Relaxed structures: Fm-3m CaTe(100) on Pm-3m SrTiO3(100)

4 cells of CaTe(100) on 5 of SrTiO3(100), with [01-1] along [012]; the film is strained by −3.0% and −3.0% in the plane and +1.1% along its normal. The learned potential PET-MAD placed the film on the substrate, for up to three pairs of terminations. DFT then relaxed up to 6 Å on each side of the interface, with the rest of the substrate held and the rest of the film rigid, and the same atoms of each slab alone.

The interface (24 Ca, 75 O, 25 Sr, 24 Te and 25 Ti atoms), relaxed in r2SCAN+rVV10:
173
Lattice="3.902 7.804 0 -7.804 3.902 0 0 0 50.4" pbc="T T F"
O -1.954 1.948 6.911
O -5.856 5.85 6.911
O -1.954 5.85 6.911
O 1.948 5.85 6.911
O -1.954 9.752 6.911
Sr -7.8 3.904 7.119
Sr -3.898 3.904 7.119
Sr 0.004 3.904 7.119
Sr -3.898 7.806 7.119
Sr 0.004 7.806 7.119
Ti -1.95 1.952 8.811
Ti -5.852 5.854 8.811
Ti -1.95 5.854 8.811
Ti 1.952 5.854 8.811
Ti -1.95 9.756 8.811
O -0.001 1.949 8.857
O -5.854 3.9 8.856
O -1.952 3.9 8.856
O 1.95 3.9 8.856
O -3.903 5.851 8.857
O -0.001 5.851 8.857
O -1.952 7.802 8.856
O 1.95 7.802 8.856
O -3.903 9.753 8.857
O -0.001 9.753 8.857
O -1.952 1.949 10.822
O -5.854 5.851 10.822
O -1.952 5.851 10.822
O 1.95 5.851 10.822
O -1.952 9.753 10.822
Sr -7.802 3.903 10.865
Sr -3.9 3.903 10.865
Sr 0.002 3.903 10.865
Sr -3.9 7.805 10.865
Sr 0.002 7.805 10.865
O -3.902 1.951 12.757
Ti -1.951 1.951 12.757
O 0 1.951 12.757
O -5.853 3.902 12.757
O -1.951 3.902 12.757
O 1.951 3.902 12.757
Ti -5.853 5.853 12.757
O -3.902 5.853 12.757
Ti -1.951 5.853 12.757
O 0 5.853 12.757
Ti 1.951 5.853 12.757
O -1.951 7.804 12.757
O 1.951 7.804 12.757
O -3.902 9.755 12.757
Ti -1.951 9.755 12.757
Sr 0 0 14.708
O -1.951 1.951 14.708
Sr -3.902 3.902 14.708
Sr 0 3.902 14.708
O -5.853 5.853 14.708
O -1.951 5.853 14.708
O 1.951 5.853 14.708
Sr -3.902 7.804 14.708
Sr 0 7.804 14.708
O -1.951 9.755 14.708
O -3.902 1.951 16.66
Ti -1.951 1.951 16.66
O 0 1.951 16.66
O -5.853 3.902 16.66
O -1.951 3.902 16.66
O 1.951 3.902 16.66
Ti -5.853 5.853 16.66
O -3.902 5.853 16.66
Ti -1.951 5.853 16.66
O 0 5.853 16.66
Ti 1.951 5.853 16.66
O -1.951 7.804 16.66
O 1.951 7.804 16.66
O -3.902 9.755 16.66
Ti -1.951 9.755 16.66
Sr 0 0 18.61
O -1.951 1.951 18.61
Sr -3.902 3.902 18.61
Sr 0 3.902 18.61
O -5.853 5.853 18.61
O -1.951 5.853 18.61
O 1.951 5.853 18.61
Sr -3.902 7.804 18.61
Sr 0 7.804 18.61
O -1.951 9.755 18.61
O 0.004 1.954 20.534
O -5.838 3.901 20.548
O -1.936 3.915 20.517
Ti -5.883 5.83 20.502
O -3.882 5.864 20.546
O -5.841 7.818 20.534
O -3.889 9.767 20.512
Ti -1.969 1.936 20.561
O -3.906 1.96 20.589
Ti -1.981 5.826 20.56
Ti 1.934 5.825 20.558
O 0.026 5.865 20.59
O -1.938 7.802 20.58
O 1.959 7.828 20.591
Ti -1.978 9.739 20.556
O -5.836 5.879 22.397
O -1.936 2.089 22.526
O 2.087 5.863 22.531
Sr -3.893 7.789 22.526
Sr 3.854 7.764 22.546
Sr -3.914 3.836 22.562
Sr -0.053 3.921 22.561
O -1.914 5.786 22.551
Sr -0.033 7.779 22.565
O -2.05 9.741 22.551
O -5.846 3.947 24.24
Ti -5.92 5.794 24.19
O 0.047 1.999 24.25
O -3.917 5.875 24.253
O -5.821 7.796 24.262
Ti -1.936 1.845 24.427
O -3.808 1.91 24.449
Ti 1.882 5.702 24.43
O 0.057 5.96 24.437
O 1.943 7.818 24.388
Ti -2.112 5.813 24.468
O -1.814 7.873 24.49
Ti -2.012 9.768 24.467
O -1.933 4.002 24.831
O -3.848 9.763 24.836
Ca -0.029 7.784 26.205
Te -1.049 1.034 27.33
Te -4.951 2.866 27.31
Ca -1.948 3.899 27.296
Ca -3.914 9.758 27.321
Te 1.03 4.939 27.37
Te -2.877 6.764 27.351
Ca -5.862 5.858 27.728
Ca -1.035 0.97 30.597
Ca -4.873 2.869 30.593
Te -1.953 3.899 30.552
Ca 0.969 4.932 30.605
Ca -2.871 6.83 30.601
Te -0.002 7.804 30.619
Te -3.901 9.755 30.558
Te -5.855 5.849 30.691
Te -0.977 0.974 33.805
Te -4.879 2.925 33.805
Ca -1.952 3.901 33.805
Te 0.974 4.876 33.805
Ca -5.854 5.852 33.805
Te -2.928 6.827 33.805
Ca -0.001 7.803 33.805
Ca -3.903 9.754 33.805
Ca -0.977 0.974 37.021
Ca -4.879 2.925 37.021
Te -1.952 3.901 37.021
Ca 0.974 4.876 37.021
Te -5.854 5.852 37.021
Ca -2.928 6.827 37.021
Te -0.001 7.803 37.021
Te -3.903 9.754 37.021
Te -0.975 0.978 40.197
Te -4.877 2.929 40.197
Te 0.976 4.88 40.197
Te -2.926 6.831 40.197
Ca -1.95 3.902 40.257
Ca -5.852 5.853 40.257
Ca 0.001 7.804 40.257
Ca -3.901 9.755 40.257
Ca -0.974 0.975 43.312
Ca -4.875 2.926 43.312
Ca 0.978 4.877 43.312
Ca -2.925 6.828 43.312
Te -1.949 3.903 43.501
Te -5.851 5.854 43.501
Te 0.002 7.805 43.501
Te -3.9 9.756 43.501

The strained slab of Fm-3m CaTe(100) alone (24 Ca and 24 Te atoms), relaxed in r2SCAN+rVV10:
48
Lattice="3.902 7.804 0 -7.804 3.902 0 0 0 30.24" pbc="T T F"
Te -0.969 0.976 7.033
Te -4.871 2.927 7.032
Te 0.982 4.878 7.033
Te -2.92 6.829 7.032
Ca -1.944 3.901 7.223
Ca -5.846 5.852 7.223
Ca 0.008 7.803 7.223
Ca -3.895 9.754 7.223
Ca -0.968 0.974 10.268
Ca -4.87 2.925 10.268
Te -1.945 3.902 10.335
Ca 0.983 4.876 10.268
Te -5.846 5.853 10.335
Ca -2.919 6.827 10.268
Te 0.006 7.804 10.335
Te -3.896 9.755 10.335
Te -0.969 0.974 13.512
Te -4.871 2.925 13.512
Ca -1.944 3.901 13.512
Te 0.982 4.876 13.512
Ca -5.846 5.852 13.512
Te -2.92 6.827 13.512
Ca 0.007 7.803 13.512
Ca -3.895 9.754 13.512
Ca -0.969 0.974 16.728
Ca -4.871 2.925 16.728
Te -1.944 3.901 16.728
Ca 0.982 4.876 16.728
Te -5.846 5.852 16.728
Ca -2.92 6.827 16.728
Te 0.007 7.803 16.728
Te -3.895 9.754 16.728
Te -0.967 0.977 19.904
Te -4.869 2.929 19.904
Te 0.984 4.879 19.904
Te -2.918 6.83 19.904
Ca -1.942 3.902 19.964
Ca -5.844 5.853 19.964
Ca 0.009 7.804 19.964
Ca -3.893 9.755 19.964
Ca -0.965 0.975 23.019
Ca -4.867 2.926 23.019
Ca 0.986 4.877 23.019
Ca -2.917 6.828 23.019
Te -1.941 3.903 23.208
Te -5.843 5.854 23.208
Te 0.01 7.805 23.208
Te -3.892 9.756 23.208

The interface (24 Ca, 75 O, 25 Sr, 24 Te and 25 Ti atoms), relaxed in r2SCAN+rVV10:
173
Lattice="3.902 7.804 0 -7.804 3.902 0 0 0 50.4" pbc="T T F"
O -3.856 1.979 6.777
O 0.046 1.979 6.777
O -5.815 3.936 6.771
O -1.913 3.936 6.771
O -3.856 5.881 6.777
O 0.046 5.881 6.777
O -5.815 7.838 6.771
O -1.913 7.838 6.771
O 1.989 7.838 6.771
O -3.856 9.783 6.777
Ti -2.012 1.905 6.865
Ti -5.914 5.807 6.865
Ti -2.012 5.807 6.865
Ti 1.89 5.807 6.865
Ti -2.012 9.709 6.865
Sr -3.937 3.886 8.605
Sr -0.035 3.886 8.605
Sr -3.937 7.788 8.605
Sr -0.035 7.788 8.605
Sr 3.867 7.788 8.605
O -1.932 1.957 8.705
O -5.834 5.859 8.705
O -1.932 5.859 8.705
O 1.97 5.859 8.705
O -1.932 9.761 8.705
Ti -1.994 1.948 10.673
O -3.88 1.952 10.655
O 0.022 1.952 10.655
O -5.825 3.902 10.656
O -1.923 3.902 10.656
Ti -5.896 5.85 10.673
Ti -1.994 5.85 10.673
Ti 1.908 5.85 10.673
O -3.88 5.854 10.655
O 0.022 5.854 10.655
O -5.825 7.804 10.656
O -1.923 7.804 10.656
O 1.979 7.804 10.656
O -3.88 9.755 10.655
Ti -1.994 9.752 10.673
Sr 0 0 12.595
O -1.951 1.951 12.595
Sr -3.902 3.902 12.595
Sr 0 3.902 12.595
O -5.853 5.853 12.595
O -1.951 5.853 12.595
O 1.951 5.853 12.595
Sr -3.902 7.804 12.595
Sr 0 7.804 12.595
O -1.951 9.755 12.595
O -3.902 1.951 14.546
Ti -1.951 1.951 14.546
O 0 1.951 14.546
O -5.853 3.902 14.546
O -1.951 3.902 14.546
O 1.951 3.902 14.546
Ti -5.853 5.853 14.546
O -3.902 5.853 14.546
Ti -1.951 5.853 14.546
O 0 5.853 14.546
Ti 1.951 5.853 14.546
O -1.951 7.804 14.546
O 1.951 7.804 14.546
O -3.902 9.755 14.546
Ti -1.951 9.755 14.546
Sr 0 0 16.497
O -1.951 1.951 16.497
Sr -3.902 3.902 16.497
Sr 0 3.902 16.497
O -5.853 5.853 16.497
O -1.951 5.853 16.497
O 1.951 5.853 16.497
Sr -3.902 7.804 16.497
Sr 0 7.804 16.497
O -1.951 9.755 16.497
O -3.902 1.951 18.448
Ti -1.951 1.951 18.448
O 0 1.951 18.448
O -5.853 3.902 18.448
O -1.951 3.902 18.448
O 1.951 3.902 18.448
Ti -5.853 5.853 18.448
O -3.902 5.853 18.448
Ti -1.951 5.853 18.448
O 0 5.853 18.448
Ti 1.951 5.853 18.448
O -1.951 7.804 18.448
O 1.951 7.804 18.448
O -3.902 9.755 18.448
Ti -1.951 9.755 18.448
Sr -0.001 0.001 20.357
O -1.943 1.973 20.378
Sr -3.934 3.88 20.353
Sr 0.023 3.871 20.354
O -5.83 5.845 20.378
O -1.951 5.852 20.445
O 1.929 5.86 20.377
Sr -3.925 7.835 20.353
Sr 0.031 7.828 20.354
O -1.957 9.732 20.377
O -3.902 1.951 22.262
O -0.015 1.95 22.34
O -5.853 3.918 22.337
Ti -1.951 5.853 22.323
O -5.852 7.803 22.262
O 1.952 7.788 22.339
O -3.885 9.755 22.336
Ti -1.972 1.945 22.405
O -1.956 3.924 22.429
O -0.021 5.846 22.427
Ti 1.959 5.834 22.404
Ti -5.862 5.873 22.405
O -3.877 5.859 22.43
O -1.943 7.78 22.428
Ti -1.933 9.765 22.404
Sr -3.929 3.922 24.138
Sr -0.016 3.878 24.137
Sr -3.881 7.83 24.137
Sr 0.023 7.787 24.136
Sr 3.898 7.805 24.08
O -2.048 1.887 24.266
O 2.018 5.756 24.263
O -5.914 5.946 24.265
O -1.858 9.818 24.263
O -1.942 5.852 24.637
Ca -1.931 5.848 26.836
Te -0.912 2.915 27.491
Te -4.857 4.835 27.493
Te 1.007 6.858 27.488
Te -2.935 8.779 27.491
Ca -3.872 1.944 27.764
Ca -5.827 7.798 27.764
Ca -7.777 3.895 27.905
Te -3.873 1.944 30.84
Ca -0.955 2.962 30.776
Ca -4.806 4.879 30.776
Te -1.923 5.846 30.775
Ca 0.961 6.813 30.775
Te -5.824 7.797 30.84
Ca -2.89 8.729 30.775
Te -7.776 3.895 30.899
Ca -3.872 1.944 34.015
Te -0.946 2.919 34.015
Ca -7.774 3.895 34.015
Te -4.848 4.87 34.015
Ca -1.921 5.846 34.015
Te 1.005 6.821 34.015
Ca -5.823 7.797 34.015
Te -2.897 8.772 34.015
Te -3.872 1.944 37.231
Ca -0.946 2.919 37.231
Te -7.774 3.895 37.231
Ca -4.848 4.87 37.231
Te -1.921 5.846 37.231
Ca 1.005 6.821 37.231
Te -5.823 7.797 37.231
Ca -2.897 8.772 37.231
Te -0.945 2.922 40.407
Te -4.847 4.873 40.407
Te 1.006 6.824 40.407
Te -2.896 8.775 40.407
Ca -3.87 1.945 40.467
Ca -7.772 3.896 40.467
Ca -1.919 5.847 40.467
Ca -5.821 7.798 40.467
Ca -0.943 2.92 43.522
Ca -4.845 4.871 43.522
Ca 1.008 6.822 43.522
Ca -2.894 8.773 43.522
Te -3.869 1.946 43.711
Te -7.771 3.897 43.711
Te -1.918 5.848 43.711
Te -5.82 7.799 43.711
